Relaxed crystal structures

HgZn3S4 (I-42m), relaxed in r2SCAN+rVV10:
{"group": "I-42m", "cell": {"a": 5.501, "c": 10.953}, "sites": [["Hg", "2a", 0, 0, 0], ["Zn", "2b", 0, 0, 0.5], ["Zn", "4d", 0, 0.5, 0.25], ["S", "8i", 0.267, 0.267, 0.1324]]}

HgZnBr4 (I-4), relaxed in r2SCAN+rVV10:
{"group": "I-4", "cell": {"a": 5.763, "c": 11.102}, "sites": [["Zn", "2a", 0, 0, 0], ["Hg", "2c", 0, 0.5, 0.25], ["Br", "8g", 0.2683, 0.2263, 0.1188]]}

Mg2HgZn2S5 (C2), relaxed in r2SCAN+rVV10:
{"group": "I2", "cell": {"a": 8.752, "b": 5.577, "c": 8.87, "beta": 88.92}, "sites": [["Hg", "2a", 0, 0, 0], ["Zn", "4c", 0.3983, -0.0025, 0.1965], ["Mg", "4c", 0.8031, -0.001, 0.4031], ["S", "4c", 0.2087, 0.2579, 0.1137], ["S", "4c", 0.099, 0.7257, 0.7889], ["S", "2b", 0.5, 0.7638, 0]]}

LiHgZn2AlS5 (P1), relaxed in r2SCAN+rVV10:
{"group": "P1", "cell": {"a": 6.725, "b": 5.493, "c": 6.645, "alpha": 65.45, "beta": 79.77, "gamma": 66.25}, "sites": [["Hg", "1a", 0, 0, 0], ["Al", "1a", 0.2248, 0.5884, 0.5974], ["Zn", "1a", 0.4193, 0.1978, 0.2036], ["Zn", "1a", 0.6142, 0.7831, 0.7935], ["Li", "1a", 0.815, 0.3876, 0.4103], ["S", "1a", 0.338, 0.1579, 0.8889], ["S", "1a", 0.503, 0.7474, 0.4976], ["S", "1a", 0.696, 0.3699, 0.1053], ["S", "1a", 0.9231, 0.9071, 0.6829], ["S", "1a", 0.1283, 0.5157, 0.3261]]}

HgZn2SiS5 (P1), relaxed in r2SCAN+rVV10:
{"group": "P1", "cell": {"a": 6.517, "b": 5.378, "c": 6.469, "alpha": 64.94, "beta": 79.67, "gamma": 66.81}, "sites": [["Hg", "1a", 0.975, 0.005, 0], ["Si", "1a", 0.2253, 0.5854, 0.5977], ["Zn", "1a", 0.4168, 0.2103, 0.2143], ["Zn", "1a", 0.6221, 0.7604, 0.7946], ["S", "1a", 0.3403, 0.1666, 0.8841], ["S", "1a", 0.5044, 0.7263, 0.4932], ["S", "1a", 0.7062, 0.3737, 0.1339], ["S", "1a", 0.9362, 0.9066, 0.667], ["S", "1a", 0.1113, 0.5093, 0.3506]]}

HgZn2Be2S5 (C2), relaxed in r2SCAN+rVV10:
{"group": "I2", "cell": {"a": 8.385, "b": 5.285, "c": 8.178, "beta": 91.83}, "sites": [["Hg", "2a", 0, 0, 0], ["Zn", "4c", 0.4057, 0.0087, 0.1924], ["Be", "4c", 0.8054, 0.006, 0.3971], ["S", "4c", 0.2189, 0.302, 0.0959], ["S", "4c", 0.1281, 0.739, 0.783], ["S", "2b", 0.5, 0.7227, 0]]}

HgS (F-43m), relaxed in r2SCAN+rVV10:
{"group": "F-43m", "cell": {"a": 5.895}, "sites": [["Hg", "4a", 0, 0, 0], ["S", "4c", 0.25, 0.25, 0.25]]}

LiHgZn2BS5 (P1), relaxed in r2SCAN+rVV10:
{"group": "P1", "cell": {"a": 6.457, "b": 5.356, "c": 6.439, "alpha": 65.02, "beta": 79.74, "gamma": 65.93}, "sites": [["Hg", "1a", 0, 0, 0], ["B", "1a", 0.214, 0.5891, 0.6098], ["Zn", "1a", 0.3941, 0.2082, 0.221], ["Zn", "1a", 0.5988, 0.7866, 0.7943], ["Li", "1a", 0.8082, 0.3783, 0.439], ["S", "1a", 0.3255, 0.2044, 0.8702], ["S", "1a", 0.4619, 0.7334, 0.5112], ["S", "1a", 0.688, 0.3711, 0.1235], ["S", "1a", 0.9438, 0.8689, 0.6895], ["S", "1a", 0.1174, 0.5324, 0.3714]]}

HgZnCl4 (I222), relaxed in r2SCAN+rVV10:
{"group": "I222", "cell": {"a": 7.679, "b": 6.185, "c": 6.658}, "sites": [["Zn", "2a", 0, 0, 0], ["Hg", "2c", 0, 0, 0.5], ["Cl", "8k", 0.1405, 0.2222, 0.2207]]}

HgZn2Be2S5 (P21), relaxed in r2SCAN+rVV10:
{"group": "P2_1", "cell": {"a": 6.472, "b": 6.086, "c": 9.747, "beta": 109.23}, "sites": [["Hg", "2a", 0.933, 0, 0.6941], ["Be", "2a", 0.5352, -0.0076, 0.9047], ["Zn", "2a", 0.1454, -0.0046, 0.1063], ["Zn", "2a", 0.7136, -0.0031, 0.2916], ["Be", "2a", 0.3476, -0.0041, 0.5085], ["S", "2a", 0.9212, 0.4145, 0.678], ["S", "2a", 0.5365, 0.3457, 0.9179], ["S", "2a", 0.1553, 0.3743, 0.0828], ["S", "2a", 0.6876, 0.3793, 0.2954], ["S", "2a", 0.3764, 0.3437, 0.5179]]}

HgZn2Be2S5 (Cmc21), relaxed in r2SCAN+rVV10:
{"group": "Cmc2_1", "cell": {"a": 18.372, "b": 6.476, "c": 6.099}, "sites": [["Hg", "4a", 0, 0.3226, 0], ["Be", "8b", 0.1012, 0.8435, -0.0064], ["Zn", "8b", 0.2015, 0.3291, -0.0041], ["S", "4a", 0, 0.2933, 0.4126], ["S", "8b", 0.1088, 0.8662, 0.3407], ["S", "8b", 0.1912, 0.3294, 0.3772]]}

HgZn2Be2S5 (P2/c), relaxed in r2SCAN+rVV10:
{"group": "P2/c", "cell": {"a": 5.293, "b": 5.11, "c": 27.217, "beta": 85.84}, "sites": [["Hg", "2a", 0, 0, 0], ["Hg", "2b", 0.5, 0.5, 0], ["Zn", "4g", 0.7679, 0.9834, 0.2046], ["Be", "4g", 0.2669, 0.4837, 0.2038], ["Be", "4g", 0.2957, 0.985, 0.1119], ["Zn", "4g", 0.7916, 0.4896, 0.1124], ["S", "2e", 0, 0.2694, 0.25], ["S", "2f", 0.5, 0.6983, 0.25], ["S", "4g", 0.5025, 0.2299, 0.1583], ["S", "4g", 0.0653, 0.7354, 0.1581], ["S", "4g", 0.1068, 0.2499, 0.0681], ["S", "4g", 0.5797, 0.7886, 0.066]]}
